Relaxed structures: amorphous SiO2/HfO2 with an oxide layer of 50% Po and 50% Ra

Each slab has the added oxide between SiO2 below and HfO2 above. Learned potentials melted, quenched and relaxed it. DFT then relaxed only its middle, for up to 12 steps.

A slab (Hf24O108Po4Ra4Si24), relaxed in r2SCAN:
164
Lattice="10.5 0 0 0 10.5 0 0 0 30" pbc="T T F"
O 2.121 7.28 5.24
O 0.8 4.905 5.256
O 3.674 9.359 5.546
O 4.831 1.484 5.65
O 0.813 2.128 5.602
O 10.127 7.461 5.612
O 3.021 3.514 5.717
Si 0.868 6.426 5.824
O 6.137 9.443 5.881
Si 1.425 3.586 6.005
O 0.05 10.174 6.015
Si 4.831 10.38 6.124
Si 3.241 7.932 6.212
Si 4.372 2.923 6.406
O 5.405 4.219 6.39
O 4.287 6.705 6.397
O 6.742 6.724 6.633
Si 9.913 8.779 6.565
Si 0.687 0.964 6.752
O 8.355 8.876 6.795
Si 6.857 8.357 6.877
Si 5.452 5.758 7.004
O 1.055 6.288 7.443
O 2.126 0.716 7.494
O 1.073 3.748 7.58
O 2.691 8.242 7.73
O 4.603 10.493 7.717
O 4.023 2.496 7.949
O 10.264 1.556 7.975
O 0.096 8.623 8.027
Si 3.498 0.993 8.347
Si 1.317 7.613 8.333
O 6.269 8.581 8.363
O 5.309 5.519 8.61
Si 0.381 2.865 8.735
O 9.742 3.891 9.329
O 3.319 0.765 9.903
O 1.252 7.261 9.866
Si 6.798 8.394 9.886
O 1.307 2.418 9.991
Si 5.003 5.956 10.142
O 8.387 8.077 10.056
O 3.551 6.491 10.498
O 6.094 7.066 10.515
Po 8.193 4.237 10.551
Si 2.453 1.702 10.915
O 6.424 9.634 10.862
O 8.216 2.253 11.099
O 5.33 4.654 11.065
Si 2.158 7.042 11.166
O 3.45 2.847 11.45
O 8.891 5.941 11.542
Si 8.923 7.593 11.55
O 10.389 8.095 11.95
O 2.478 8.424 11.963
O 9.884 0.31 12.054
O 2.018 0.77 12.139
O 1.539 5.87 12.085
Si 4.473 3.831 12.203
Si 8.762 1.384 12.402
Si 6.821 9.541 12.455
O 7.854 8.285 12.601
O 7.456 0.485 12.927
Po 1.006 9.639 12.898
O 5.607 3.127 13.083
O 3.606 4.802 13.15
O 9.236 2.555 13.41
Si 2.009 5.039 13.398
O 5.519 9.332 13.392
O 1.168 3.66 13.512
Si 10.272 3.385 14.355
Po 5.327 1.62 14.513
Po 4.213 8.042 14.451
O 9.731 4.898 14.627
O 2.713 9.321 14.558
O 1.932 5.974 14.706
O 6.914 2.137 15.552
O 0.008 2.516 15.675
O 3.91 1.999 15.802
Si 9.452 5.665 16.062
O 8.985 7.212 16.06
O 5.042 8.655 16.128
Si 1.995 5.7 16.384
O 2.413 4.197 16.701
O 8.433 4.709 16.824
O 5.343 4.216 16.922
O 0.4 5.839 16.886
O 2.953 6.863 16.918
O 10.091 10.101 16.93
Ra 7.026 10.223 17.007
Hf 0.016 1.579 17.412
Hf 7.065 3.354 17.423
Ra 2.555 9.442 17.474
Hf 3.82 3.128 17.691
Hf 9.65 8.29 17.703
O 1.969 1.581 17.933
O 8.504 1.797 17.94
O 5.654 1.866 18.09
Ra 5.459 6.505 18.438
O 8.032 8.387 18.717
O 0.51 8.04 19.027
O 7.092 4.363 19.134
O 0.023 2.641 19.244
O 3.793 4.587 19.198
O 4.178 9.864 19.441
O 0.181 0.193 19.591
O 7.215 0.158 19.733
O 3.628 2.105 19.708
Hf 5.35 1.023 19.961
Hf 8.931 1.324 20.018
Hf 1.692 1.735 20.123
Ra 0.285 5.303 20.099
O 5.756 7.971 20.858
Hf 4.011 3.812 21.031
Hf 0.461 9.108 20.99
O 5.684 2.666 21.093
O 1.988 3.416 21.14
Hf 7.241 4.23 21.133
O 2.19 8.032 21.099
Hf 7.542 8.986 21.058
O 8.549 2.745 21.174
O 9.251 8.034 21.16
Hf 4.021 8.905 21.209
O 1.942 0.223 21.503
O 5.413 5.242 21.541
O 9.006 0.008 21.582
O 8.731 5.451 21.578
O 5.371 10.46 21.674
O 0.23 4.126 23.215
O 3.731 4.13 23.212
O 7.228 4.132 23.213
O 0.229 9.375 23.226
O 3.73 9.378 23.227
O 7.228 9.379 23.228
O 0.231 1.399 23.42
O 3.73 1.404 23.415
O 7.233 1.404 23.417
O 0.232 6.654 23.413
O 3.73 6.656 23.412
O 7.235 6.656 23.417
Hf 1.982 0.29 23.711
Hf 5.481 0.291 23.711
Hf 8.979 0.289 23.713
Hf 1.981 5.541 23.697
Hf 5.481 5.544 23.697
Hf 8.983 5.542 23.701
Hf 0.232 2.875 24.799
Hf 3.732 2.88 24.797
Hf 7.231 2.88 24.798
Hf 0.232 8.122 24.807
Hf 3.731 8.123 24.807
Hf 7.233 8.125 24.808
O 1.981 1.732 25.229
O 5.481 1.733 25.228
O 8.981 1.73 25.233
O 1.984 4.17 25.168
O 5.477 4.172 25.168
O 8.977 4.169 25.17
O 1.98 6.976 25.228
O 5.481 6.977 25.227
O 8.986 6.976 25.231
O 1.981 9.417 25.183
O 5.48 9.417 25.183
O 8.976 9.416 25.184

A slab (Hf24O108Po4Ra4Si24), relaxed in r2SCAN:
164
Lattice="10.5 0 0 0 10.5 0 0 0 30" pbc="T T F"
O 8.537 1.519 5.374
O 7.627 9.33 5.41
O 7.318 6.586 5.476
O 8.149 4.062 5.649
O 9.685 7.836 5.606
O 0.241 3.421 5.716
O 1.026 5.926 5.88
Si 9.214 2.897 6.033
O 5.529 4.662 6.021
Si 8.112 7.9 6.04
Si 7.677 0.293 6.104
Si 7.079 5.138 6.21
O 2.837 4.144 6.268
O 6.146 0.677 6.538
Si 1.261 4.443 6.518
Si 0.442 7.311 6.458
O 1.574 8.473 6.724
Si 4.309 4.074 6.946
O 4.557 2.524 7.258
O 8.451 0.153 7.522
O 9.367 2.627 7.631
O 7.882 7.853 7.661
O 7.405 5.312 7.802
Si 5.653 1.527 7.857
O 10.353 6.924 7.909
O 3.285 7.091 8.022
O 0.984 4.418 8.137
Si 2.449 8.462 8.108
Si 8.473 1.536 8.391
O 4.376 4.827 8.381
O 7.002 2.208 8.46
O 3.362 9.729 8.456
Si 7.291 6.694 8.65
O 5.745 7.101 8.798
Si 4.351 6.326 8.957
O 5.112 0.806 9.159
Si 0.052 7.623 9.411
O 1.479 8.345 9.387
Si 0.831 4.774 9.711
O 8.981 0.979 9.838
Si 3.902 10.434 9.79
O 9.567 8.726 10.03
O 7.775 6.26 10.144
O 2.671 0.951 10.212
O 0.223 6.199 10.2
O 10.294 3.731 10.448
O 2.22 4.539 10.527
O 4.108 6.281 10.551
O 7.182 9.554 10.641
Si 8.666 10.013 10.642
Po 7.652 4.215 10.743
O 5.813 3.328 10.959
O 4.208 9.464 10.961
Si 3.171 5.388 11.529
Si 2.458 1.159 11.783
O 1.049 1.945 11.963
Si 0.029 3.132 11.959
Ra 5.787 8.125 12.223
O 9.179 10.363 12.186
O 3.767 1.975 12.305
O 8.946 2.804 12.316
Si 4.916 3.089 12.32
O 4.1 4.49 12.487
O 2.4 6.408 12.493
O 7.546 4.944 12.603
O 2.216 10.392 12.72
O 0.561 4.224 13.025
O 5.931 2.7 13.532
Si 8.866 10.35 13.77
Po 7.872 3.305 14.062
Si 2.511 6.765 14.069
O 4.431 9.627 14.122
Si 2.859 9.785 14.061
O 2.103 8.318 14.229
O 7.535 9.366 14.152
O 8.48 1.306 14.451
Si 0.606 4.473 14.639
O 9.969 9.524 14.612
O 3.944 6.504 14.699
O 1.303 5.942 14.86
O 9.569 4.484 15.144
Po 8.566 7.773 15.064
O 2.333 0.172 15.35
O 1.489 3.342 15.411
O 6.726 7.043 15.604
Ra 5.584 0.097 16.204
Hf 4.958 6.647 16.454
Po 1.468 1.653 16.603
Ra 1.21 8.489 16.803
O 8.945 8.376 16.863
O 4.424 4.867 16.977
O 3.941 8.219 17.083
O 3.282 1.858 17.264
Ra 9.186 4.76 18.034
O 0.235 2.386 18.514
O 7.866 2.61 18.604
O 5.227 6.655 18.719
O 7.796 6.76 18.721
O 0.05 6.994 18.705
O 7.76 10.062 18.741
O 10.35 10.009 18.786
O 2.547 10.057 18.769
O 5.175 2.905 18.893
Hf 4.104 4.75 18.934
O 5.04 10.132 18.893
Hf 8.94 8.32 19.099
Hf 8.994 1.126 19.213
O 2.711 6.296 19.183
Hf 3.847 8.306 19.194
Hf 3.782 1.346 19.302
O 2.689 3.416 19.432
Hf 6.609 3 20.316
Hf 6.589 6.491 20.322
Hf 1.065 2.902 20.384
O 7.605 4.726 20.381
Hf 1.101 6.667 20.351
Hf 1.192 10.014 20.358
Hf 6.451 10.031 20.397
O 2.338 8.338 20.59
O 2.316 1.236 20.671
O 7.651 1.22 20.734
O 0.265 4.767 20.673
O 7.615 8.33 20.672
O 10.285 1.261 20.842
O 5.077 4.855 20.76
O 5.09 8.303 20.801
O 10.294 8.322 20.844
O 5.095 1.265 20.87
O 1.01 3.028 22.507
O 6.258 3.032 22.487
O 1.009 6.532 22.51
O 6.256 6.537 22.489
O 1.01 10.034 22.509
O 6.255 10.043 22.485
O 3.729 3.035 22.691
O 8.983 3.029 22.695
O 3.726 6.536 22.687
O 8.983 6.533 22.697
O 3.726 10.036 22.689
O 8.982 10.032 22.693
Hf 4.846 1.286 22.969
Hf 10.101 1.281 22.989
Hf 4.844 4.786 22.97
Hf 10.098 4.781 22.992
Hf 4.843 8.287 22.968
Hf 10.099 8.284 22.992
Hf 2.265 3.032 24.089
Hf 7.506 3.031 24.076
Hf 2.265 6.534 24.09
Hf 7.506 6.534 24.076
Hf 2.265 10.034 24.09
Hf 7.506 10.034 24.074
O 6.213 1.29 24.446
O 6.213 4.788 24.443
O 6.213 8.293 24.439
O 0.97 1.285 24.467
O 3.414 1.282 24.507
O 8.656 1.28 24.508
O 0.968 4.783 24.466
O 3.412 4.785 24.505
O 8.652 4.781 24.507
O 0.969 8.285 24.467
O 3.413 8.284 24.506
O 8.653 8.284 24.509

A slab (Hf24O108Po4Ra4Si24), relaxed in r2SCAN:
164
Lattice="10.5 0 0 0 10.5 0 0 0 30" pbc="T T F"
O 0.289 7.352 5.381
O 8.168 8.371 5.38
O 7.539 0.433 5.54
O 5.524 9.154 5.511
O 8.546 5.795 5.589
O 2.95 8.216 5.586
O 7.878 3.098 5.915
Si 9.219 7.242 5.914
Si 7.068 9.426 5.981
O 3.415 0.221 6.242
Si 4.06 9.236 6.241
O 9.895 1.526 6.308
O 10.325 4.081 6.286
Si 1.636 7.568 6.308
Si 8.265 1.59 6.417
O 1.94 2.366 6.435
Si 8.732 4.411 6.408
Si 0.412 2.685 6.851
O 2.099 6.208 7.08
Si 2.875 1.327 7.286
O 9.375 7.399 7.532
O 1.203 8.597 7.497
O 7.112 9.356 7.613
O 4.313 8.902 7.792
O 4.19 2.051 7.931
O 7.849 1.303 7.995
O 8.316 4.594 7.952
O 9.588 9.929 8.245
Si 10.303 8.498 8.295
O 1.874 0.763 8.476
O 0.317 2.795 8.48
O 5.764 4.244 8.481
O 3.12 4.274 8.506
Si 2.657 5.803 8.555
Si 8.041 10.284 8.581
Si 4.426 3.384 8.834
O 3.954 6.67 9.011
Si 7.216 4.561 9.102
Si 4.057 8.248 9.196
Si 0.929 1.66 9.481
O 1.429 5.845 9.603
O 0.187 8.416 9.902
O 2.705 8.695 9.868
O 7.253 5.977 9.996
O 5.384 8.497 10.075
O 7.344 10.294 10.076
O 10.41 0.778 10.306
O 4.649 2.987 10.394
O 7.93 3.742 10.369
O 1.826 2.528 10.519
Si 1.477 8.642 10.941
O 9.73 5.774 11.027
Si 6.18 9.599 11.011
Si 8.255 5.203 11.092
Si 0.846 5.868 11.111
O 4.174 5.286 11.67
O 4.913 10.43 11.667
O 1.368 7.246 11.801
Si 4.46 3.699 11.851
Si 1.646 3.023 12.039
O 1.281 4.627 12.042
O 2.169 9.755 11.953
O 6.887 8.675 12.124
Po 9.419 0.952 12.205
Po 5.56 6.994 12.162
O 3.183 3.005 12.62
O 7.668 5.334 12.579
Si 3.665 9.829 12.635
O 5.775 3.535 12.803
O 10.091 9.76 12.773
O 0.506 2.246 12.874
O 4.116 8.255 12.982
Si 6.658 4.585 13.728
O 3.588 0.28 13.928
O 5.747 5.987 13.998
O 8.532 1.269 14.154
Po 3.163 5.189 14.52
O 7.484 3.948 14.876
O 6.719 9.749 14.955
Po 6.796 1.152 15.246
O 4.375 3.887 15.345
Si 2.849 0.4 15.458
Ra 9.758 9.345 15.586
O 1.829 1.637 15.711
O 1.723 4.226 15.736
O 3.169 6.626 15.758
O 2.202 9.505 15.803
Ra 9.793 3.139 15.959
Ra 4.798 8.445 16.332
O 4.174 1.022 16.367
O 8.162 0.962 16.7
Hf 3.13 3.002 16.674
Ra 1.162 6.14 17.75
O 3.388 4.462 18.123
O 9.419 4.63 18.229
O 9.373 7.427 18.311
O 6.298 10.003 18.422
O 9.966 10.035 18.382
O 2.79 2.045 18.493
O 6.292 1.997 18.534
O 9.98 2.018 18.527
O 6.365 4.754 18.535
O 6.309 7.249 18.5
O 3.331 7.355 18.496
O 2.85 10.058 18.584
Hf 8.104 0.733 18.801
Hf 4.627 0.674 18.896
Hf 8.039 5.94 18.928
Hf 1.11 0.667 18.999
Hf 4.705 5.911 18.991
O 1.154 4.452 19.892
Hf 9.871 3.469 19.966
Hf 9.867 8.537 19.976
Hf 6.38 8.624 20.045
Hf 2.832 3.426 20.074
Hf 6.379 3.357 20.058
Hf 2.837 8.553 20.06
O 8.132 9.748 20.178
O 4.644 9.735 20.32
O 8.11 2 20.416
O 4.586 4.511 20.423
O 8.118 4.536 20.408
O 1.104 7.325 20.374
O 1.064 9.784 20.373
O 1.174 1.987 20.527
O 4.584 1.964 20.478
O 8.101 7.236 20.529
O 4.692 7.214 20.574
O 2.875 3.145 22.171
O 6.371 3.142 22.17
O 9.874 3.14 22.17
O 2.867 8.393 22.166
O 6.374 8.391 22.168
O 9.876 8.39 22.168
O 2.874 0.619 22.362
O 6.373 0.615 22.36
O 9.874 0.615 22.359
O 2.872 5.867 22.361
O 6.374 5.865 22.361
O 9.874 5.862 22.357
Hf 1.122 6.985 22.65
Hf 4.623 6.983 22.649
Hf 1.124 1.735 22.653
Hf 4.624 1.736 22.654
Hf 8.124 1.733 22.652
Hf 8.125 6.982 22.65
Hf 6.373 9.648 23.75
Hf 2.873 4.4 23.754
Hf 6.373 4.398 23.753
Hf 9.874 4.398 23.752
Hf 2.872 9.648 23.75
Hf 9.874 9.647 23.751
O 1.124 3.107 24.125
O 4.624 3.108 24.126
O 8.123 3.106 24.122
O 1.123 8.356 24.124
O 4.619 8.358 24.117
O 8.125 8.356 24.12
O 1.122 0.298 24.18
O 4.624 0.298 24.179
O 8.123 0.297 24.179
O 1.121 5.549 24.179
O 4.623 5.55 24.179
O 8.125 5.548 24.18

A slab (Hf24O108Po4Ra4Si24), relaxed in r2SCAN:
164
Lattice="10.5 0 0 0 10.5 0 0 0 30" pbc="T T F"
O 8.62 4.161 5.277
O 0.747 5.16 5.435
O 5.714 4.137 5.469
O 2.702 7.331 5.562
O 5.277 7.773 5.749
O 3.892 2.138 5.897
Si 7.195 4.681 5.947
O 7.341 6.293 5.886
Si 10.064 4.243 6.097
O 3.81 9.864 6.074
O 3.202 4.806 6.185
Si 2.022 5.938 6.152
Si 4.367 3.67 6.32
Si 3.845 8.242 6.317
O 0.061 2.708 6.446
O 7.486 8.92 6.535
Si 6.628 7.547 6.603
O 9.301 0.423 6.715
Si 3.911 0.792 6.855
O 9.757 8.275 7.448
Si 8.727 9.537 7.366
O 7.202 4.192 7.485
O 9.688 4.899 7.548
O 1.394 6.51 7.534
Si 9.943 1.676 7.57
O 2.667 0.768 7.866
O 5.21 1.019 7.851
O 4.679 3.568 7.909
O 3.847 7.892 7.921
O 6.277 7.185 8.17
Si 0.535 7.675 8.255
Si 8.517 4.153 8.405
O 8.979 2.593 8.522
O 1.433 8.998 8.499
O 0.371 0.977 8.701
Si 5.148 2.332 8.838
O 8.257 10.079 8.817
Si 1.675 0.043 8.903
Si 4.896 7.31 9.027
O 6.521 2.676 9.614
O 8.185 5.109 9.607
O 0.051 7.181 9.731
O 4.135 6.062 9.797
O 4.033 2.213 9.993
O 5.413 8.141 10.32
O 2.235 0.134 10.374
Si 8.424 10.119 10.47
O 1.753 5.726 11.03
O 7.703 0.951 11.105
Si 6.974 2.373 11.145
O 7.758 8.79 11.098
O 9.899 10.076 11.122
Si 8.154 5.222 11.181
Si 3.361 5.748 11.223
Si 0.402 6.645 11.228
Si 4.131 2.671 11.534
Si 6.522 7.866 11.487
O 9.655 5.586 11.647
O 7.035 6.301 11.596
O 7.838 3.676 11.687
O 3.785 4.238 11.728
Si 2.664 0.108 11.906
O 5.644 2.37 12.071
O 3.841 9.542 12.114
O 3.167 1.627 12.324
O 10.443 1.708 12.3
O 3.719 6.831 12.395
O 0.513 7.596 12.495
Si 10.365 0.089 12.634
O 1.447 10.173 12.835
O 5.861 8.199 12.928
Si 4.223 8.27 13.066
Po 9.952 3.27 13.509
O 9.553 10.196 13.905
O 1.26 3.661 14.184
Po 0.042 6.547 14.58
O 3.782 8.553 14.571
O 8.974 2.193 14.785
Po 2.868 2.278 15.052
O 1.301 0.757 15.255
O 1.634 7.354 15.597
O 9.411 7.694 15.57
Hf 9.771 0.455 15.896
Hf 2.289 9.481 15.893
O 4.616 3.096 15.954
O 3.621 0.613 16.204
O 10.431 5.323 16.426
Ra 6.031 9.21 16.66
O 8.11 0.177 16.843
Ra 7.214 2.844 16.822
O 2.175 3.12 16.81
Ra 4.003 5.865 16.853
O 0.464 9.426 16.859
O 10.029 2.131 17.164
O 6.54 6.58 17.244
Hf 0.332 7.336 17.483
O 3.11 8.708 17.5
Hf 0.443 3.764 17.727
Hf 3.847 2.226 17.921
O 5.473 1.145 18.247
O 4.901 3.942 18.35
O 1.519 5.752 18.407
O 9.157 7.284 18.37
O 8.694 4.436 18.64
O 2.414 0.848 18.816
Hf 7.5 6.308 18.883
O 1.092 8.142 19.357
Hf 2.78 9.338 19.433
O 4.944 9.381 19.425
O 0.853 3.173 19.597
Ra 9.055 9.744 19.607
O 5.383 6.214 19.662
O 3.894 2.529 20.117
O 7.252 7.852 20.145
Hf 5.375 0.862 20.243
O 6.621 2.659 20.225
Hf 5.1 4.29 20.298
Hf 1.74 6.308 20.341
Po 8.559 3.454 20.463
Hf 1.85 1.777 20.597
O 3.301 7.768 20.611
Hf 5.375 7.939 20.738
O 7.266 5.02 20.823
O 0.378 0.534 20.927
O 6.957 0.068 21.005
O 3.469 0.187 21.008
O 3.369 5.149 20.951
O 0.077 5.523 21.002
O 1.817 3.926 22.586
O 5.316 3.932 22.583
O 8.824 3.926 22.586
O 1.821 9.175 22.594
O 5.319 9.18 22.591
O 8.829 9.175 22.594
O 1.816 1.204 22.789
O 5.318 1.206 22.783
O 8.821 1.202 22.788
O 1.819 6.454 22.787
O 5.32 6.458 22.779
O 8.821 6.455 22.783
Hf 0.07 0.09 23.08
Hf 3.567 0.092 23.076
Hf 7.068 0.093 23.075
Hf 0.07 5.341 23.071
Hf 3.57 5.344 23.067
Hf 7.069 5.345 23.067
Hf 1.817 2.681 24.174
Hf 5.317 2.681 24.168
Hf 8.818 2.679 24.172
Hf 1.82 7.927 24.178
Hf 5.322 7.928 24.173
Hf 8.823 7.926 24.177
O 0.068 3.975 24.547
O 3.567 3.976 24.542
O 7.066 3.975 24.538
O 3.568 9.224 24.55
O 7.071 9.224 24.547
O 0.066 1.533 24.602
O 3.568 1.536 24.598
O 7.066 1.535 24.596
O 0.069 6.78 24.599
O 3.573 6.781 24.595
O 7.07 6.782 24.594
O 0.073 9.222 24.556

A slab (Hf24O108Po4Ra4Si24), relaxed in r2SCAN:
164
Lattice="10.5 0 0 0 10.5 0 0 0 30" pbc="T T F"
O 6.755 5.609 5.364
O 3.919 6.022 5.355
O 9.316 6.219 5.372
O 10.026 8.776 5.371
O 8.464 3.611 5.539
O 1.366 6.71 5.537
O 8.96 0.891 5.753
Si 8.218 5.173 5.938
Si 10.4 7.28 5.939
Si 5.292 5.45 6.038
O 2.693 2.35 6.051
O 5.055 3.831 6.106
O 0.951 0.298 6.219
Si 9.948 10.167 6.221
Si 2.692 6.386 6.389
Si 8.991 2.382 6.458
O 4.995 1.237 6.746
Si 4.161 2.634 6.723
O 0.071 2.704 6.73
Si 1.38 1.749 6.817
O 3.12 7.67 7.283
O 5.401 6.365 7.405
O 5.299 9.043 7.357
O 2.547 5.173 7.482
O 8.339 5.241 7.557
O 10.437 7.407 7.57
O 9.418 9.768 7.719
O 8.08 2.36 7.812
Si 5.199 0.071 7.872
Si 4.609 7.704 7.94
O 3.86 3.095 8.245
O 1.715 1.569 8.38
O 6.625 0.3 8.58
Si 9.597 8.398 8.569
Si 3.162 4.442 8.81
O 8.208 7.57 8.839
O 3.906 0.121 8.85
Si 8.342 5.941 8.998
Si 7.305 1.726 9.085
Si 2.483 0.566 9.329
O 1.626 9.707 9.293
O 4.455 5.059 9.543
O 4.549 7.794 9.545
O 6.24 2.882 9.585
O 6.997 5.433 9.784
O 1.958 4.171 9.868
O 9.519 5.465 9.981
Si 5.839 4.37 10.114
O 10.26 8.378 10.095
O 8.305 1.381 10.291
Si 1.179 9.002 10.663
O 2.659 1.157 10.793
O 2.433 8.037 11.133
Si 4.092 7.992 11.072
O 0.125 1.936 11.408
Si 1.751 4.264 11.485
Si 9.317 5.011 11.554
Si 9.009 1.956 11.663
O 8.591 3.573 11.714
O 5.428 4.302 11.702
O 4.637 9.364 11.717
O 0.903 10.101 11.838
Si 1.53 1.29 11.977
O 0.356 4.86 12.027
O 2.843 5.332 11.978
O 4.768 6.86 12.043
O 2.104 2.941 12.352
O 8.51 6.194 12.375
Si 4.382 5.322 12.461
Po 8.908 8.191 12.797
O 8.656 1.065 12.923
O 0.4 7.637 13.015
Si 5.337 9.533 13.217
O 6.74 8.741 13.321
O 5.615 0.686 13.352
O 2.344 0.845 13.427
Po 4.048 2.004 13.71
Po 1.892 8.802 13.927
O 4.395 4.933 14.011
O 4.284 9.145 14.389
O 8.768 7.962 14.766
O 8.185 4.289 14.975
Po 1.866 5.295 15.006
Ra 6.5 6.34 15.017
O 2.565 7.277 15.042
Ra 7.904 1.064 15.274
O 4.04 1.725 15.611
O 0.715 9.201 15.627
O 0.706 3.604 15.653
O 0.16 6.15 15.775
Hf 9.453 4.413 16.341
Hf 9.882 7.923 16.493
O 2.758 5.376 16.832
O 8.47 6.175 17.207
O 8.537 9.233 17.21
O 8.602 2.809 17.275
Ra 3.026 9.358 17.31
Ra 2.545 2.682 17.62
O 0.674 7.636 18.279
O 0.604 4.51 18.45
O 1.342 0.563 18.451
O 6.303 4.28 18.635
O 6.302 7.831 18.623
Hf 2.091 5.976 18.659
O 6.926 0.782 18.831
Hf 7.788 2.734 19.036
Hf 7.462 6.049 18.968
Hf 7.784 9.349 19.026
O 3.453 7.375 19.154
O 4.308 2.278 19.642
O 3.314 4.738 19.598
O 4.271 9.808 19.662
O 8.602 4.597 19.799
O 8.639 7.477 19.792
O 9.487 2.216 19.914
O 9.481 9.829 19.91
Hf 0.468 0.749 20.123
Hf 5.031 4.103 20.228
Hf 0.041 7.986 20.227
Hf 5.006 7.968 20.196
Hf 5.397 0.79 20.268
Hf 10.497 4.057 20.259
O 0.957 6.08 20.608
O 6.063 6.054 20.635
O 1.329 2.564 20.758
O 6.553 2.592 20.798
O 1.323 9.453 20.798
O 6.542 9.458 20.778
O 5.243 0.78 22.391
O 10.493 0.785 22.389
O 5.247 4.281 22.392
O 10.496 4.286 22.39
O 0 7.779 22.392
O 5.249 7.786 22.394
O 2.518 0.78 22.585
O 7.768 0.781 22.588
O 2.522 4.281 22.587
O 7.771 4.282 22.586
O 2.527 7.78 22.585
O 7.774 7.779 22.587
Hf 1.404 2.531 22.872
Hf 6.653 2.532 22.875
Hf 1.406 6.031 22.876
Hf 6.657 6.03 22.876
Hf 1.407 9.529 22.872
Hf 6.655 9.529 22.876
Hf 3.989 0.779 23.974
Hf 9.238 0.781 23.973
Hf 3.989 4.278 23.975
Hf 9.241 4.281 23.975
Hf 3.992 7.779 23.977
Hf 9.243 7.78 23.976
O 0.031 2.533 24.341
O 5.28 2.53 24.344
O 0.035 6.03 24.347
O 5.284 6.028 24.345
O 0.033 9.533 24.34
O 5.284 9.531 24.349
O 2.84 2.528 24.401
O 8.091 2.533 24.402
O 2.843 6.031 24.405
O 8.094 6.03 24.404
O 2.842 9.529 24.401
O 8.093 9.529 24.402

A slab (Hf24O108Po4Ra4Si24), relaxed in r2SCAN:
164
Lattice="10.5 0 0 0 10.5 0 0 0 30" pbc="T T F"
O 10.116 6.56 5.346
O 10.09 9.16 5.276
O 9.346 1.275 5.361
O 9.196 4.045 5.492
O 2.081 8.043 5.586
Si 0.441 7.893 5.858
O 7.469 5.895 6.026
Si 9.087 5.543 6.137
O 7.614 9.796 6.149
Si 9.2 10.285 6.052
O 4.703 9.292 6.176
O 5.853 1.203 6.343
Si 9.341 2.633 6.281
O 4.55 5.86 6.333
Si 3.198 8.731 6.658
Si 6.062 10.117 6.688
O 5.995 3.833 6.803
Si 6.083 5.442 6.8
O 0.166 2.857 7.183
Si 6.465 2.39 7.286
O 8.076 2.392 7.261
O 2.293 9.936 7.252
Si 3.392 6.002 7.534
O 0.282 7.858 7.499
O 10.027 10.475 7.457
O 1.754 5.787 7.601
O 9.614 5.577 7.714
O 3.493 7.612 7.811
O 6.267 6.156 8.243
Si 1.002 10.329 8.152
Si 0.398 6.431 8.31
O 6.15 9.936 8.304
O 3.85 4.76 8.504
O 1.461 1.271 8.733
Si 0.568 2.601 8.725
O 6.029 2.026 8.803
O 1.571 3.676 9.393
O 7.706 8.071 9.352
O 1.02 9.464 9.528
Si 7.207 9.603 9.491
O 8.306 0.265 9.638
O 9.681 2.485 9.632
Si 6.71 6.775 9.644
Si 3.038 4.238 9.823
O 0.438 6.465 9.898
O 5.383 7.399 10.418
Si 8.56 1.647 10.489
Po 5.172 1.602 10.557
O 4 3.239 10.674
O 7.408 5.761 10.69
O 2.758 5.505 10.778
O 6.361 9.721 10.905
Si 1.598 9.43 11.036
O 7.114 2.273 11.062
Si 1.49 6.439 11.17
O 2.078 7.929 11.329
O 2.901 10.369 11.368
Si 5.749 8.384 11.671
O 9.208 1.299 11.914
O 0.403 9.836 12.049
Si 7.279 5.97 12.336
O 6.958 7.615 12.444
O 0.866 5.953 12.533
O 4.864 1.045 12.653
O 4.626 8.901 12.677
Si 10.409 0.685 12.806
Si 3.777 10.333 12.796
O 1.095 1.788 12.929
O 6.044 5.107 12.897
O 8.615 5.563 13.11
Po 4.063 4.952 13.873
O 2.875 10.332 14.094
O 9.753 0.332 14.232
Ra 7.33 2.974 14.245
O 9.968 3.368 14.2
Hf 10.368 5.373 14.159
Si 0.951 2.691 14.289
O 1.847 4.055 14.347
Po 8.739 8.747 14.41
O 4.687 3.33 14.704
O 10.105 7.408 14.818
O 7.304 7.409 15.128
O 4.345 5.972 15.458
O 1.194 1.69 15.569
O 7.713 4.934 16.045
O 8.454 9.703 16.135
Hf 2.428 10.387 16.08
O 0.09 5.292 16.188
O 0.71 9.283 16.166
O 4.081 9.063 16.261
Po 5.565 10.496 16.398
Si 7.481 6.489 16.473
O 3.903 1.224 16.622
Hf 9.98 0.576 16.773
O 9.046 2.366 16.789
O 2.209 6.831 16.931
Hf 0.38 7.399 16.938
Ra 2.61 3.671 17.122
Hf 4.181 6.987 17.312
Hf 9.183 4.254 17.411
O 8.841 6.839 17.351
O 6.245 6.923 17.401
O 1.381 0.511 17.847
O 6.174 0.188 18.218
O 9.42 0.093 18.58
O 4.042 5.362 18.551
O 0.303 4.132 18.67
O 4.196 8.399 18.711
O 7.841 4.431 18.873
O 0.557 8.1 18.883
Ra 7.644 8.617 19.297
Hf 0.649 10.344 19.705
O 0.479 1.669 20.304
Ra 7.165 1.697 20.327
Hf 0.539 3.539 20.519
Hf 4.123 5.315 20.536
O 5.753 6.637 20.509
O 9.242 6.574 20.541
Hf 7.529 5.399 20.578
Hf 4.053 8.482 20.597
O 2.699 6.82 20.748
Hf 0.502 7.465 20.788
O 2.206 9.396 20.898
O 2.438 4.076 20.994
O 5.876 4.096 21.04
O 9.871 9.2 20.964
O 9.166 3.955 21.135
O 5.729 9.44 21.086
O 0.601 0.278 22.716
O 4.112 0.273 22.721
O 7.612 0.278 22.718
O 0.596 5.526 22.713
O 4.112 5.523 22.715
O 7.6 5.528 22.716
O 0.601 3.002 22.907
O 4.104 2.997 22.905
O 7.602 3.001 22.909
O 4.109 8.25 22.908
O 0.607 8.253 22.903
O 7.608 8.251 22.913
Hf 2.353 4.116 23.195
Hf 5.853 4.12 23.199
Hf 9.351 4.121 23.197
Hf 2.358 9.369 23.2
Hf 5.86 9.368 23.203
Hf 9.357 9.373 23.2
Hf 0.602 1.536 24.299
Hf 4.105 1.535 24.3
Hf 7.604 1.535 24.3
Hf 0.604 6.786 24.294
Hf 4.106 6.782 24.297
Hf 7.606 6.783 24.301
O 2.355 0.244 24.667
O 5.861 0.245 24.671
O 9.357 0.244 24.674
O 2.353 2.685 24.725
O 5.851 2.686 24.729
O 9.352 2.687 24.727
O 2.354 5.493 24.659
O 5.855 5.493 24.673
O 9.351 5.494 24.669
O 2.355 7.933 24.725
O 5.855 7.935 24.73
O 9.36 7.936 24.727
